Relaxed structures: Pm-3m PrCd(110) on Pm-3m NdCd(110)

1 cell of PrCd(110) on 1 of NdCd(110), with [001] along [001]; the film is strained by −0.7% and −0.7% in the plane and +0.9% along its normal. The learned potential PET-MAD placed the film on the substrate, for up to three pairs of terminations. DFT then relaxed up to 6 Å on each side of the interface, with the rest of the substrate held and the rest of the film rigid, and the same atoms of each slab alone.

The interface (10 Cd, 5 Nd and 5 Pr atoms), relaxed in r2SCAN+rVV10:
20
Lattice="3.8227 0 0 0 5.4061 0 0 0 40.32" pbc="T T F"
Nd 3.82 5.405 7.449
Cd 1.913 2.705 7.75
Cd 1.917 0.004 10.139
Nd 3.816 2.701 10.454
Nd 0 0 13.165
Cd 1.911 2.703 13.165
Cd 1.909 0.006 15.897
Nd 3.819 2.71 15.898
Nd 3.818 0.044 18.619
Cd 1.908 2.75 18.61
Cd 1.906 0.066 21.355
Pr 3.817 2.769 21.369
Pr 3.816 0.09 24.122
Cd 1.906 2.795 24.126
Cd 1.905 0.088 26.893
Pr 3.816 2.791 26.893
Pr 3.813 0.086 29.596
Cd 1.912 2.793 29.907
Cd 1.909 0.091 32.297
Pr 3.818 2.791 32.591

The strained slab of Pm-3m PrCd(110) alone (5 Cd and 5 Pr atoms), relaxed in r2SCAN+rVV10:
10
Lattice="3.8227 0 0 0 5.4061 0 0 0 25.6" pbc="T T F"
Cd 1.889 0.136 7.353
Pr 3.801 2.838 7.424
Pr 3.801 0.136 10.027
Cd 1.889 2.839 10.078
Cd 1.889 0.132 12.798
Pr 3.8 2.835 12.798
Pr 3.797 0.13 15.501
Cd 1.896 2.837 15.813
Cd 1.893 0.135 18.203
Pr 3.802 2.835 18.497
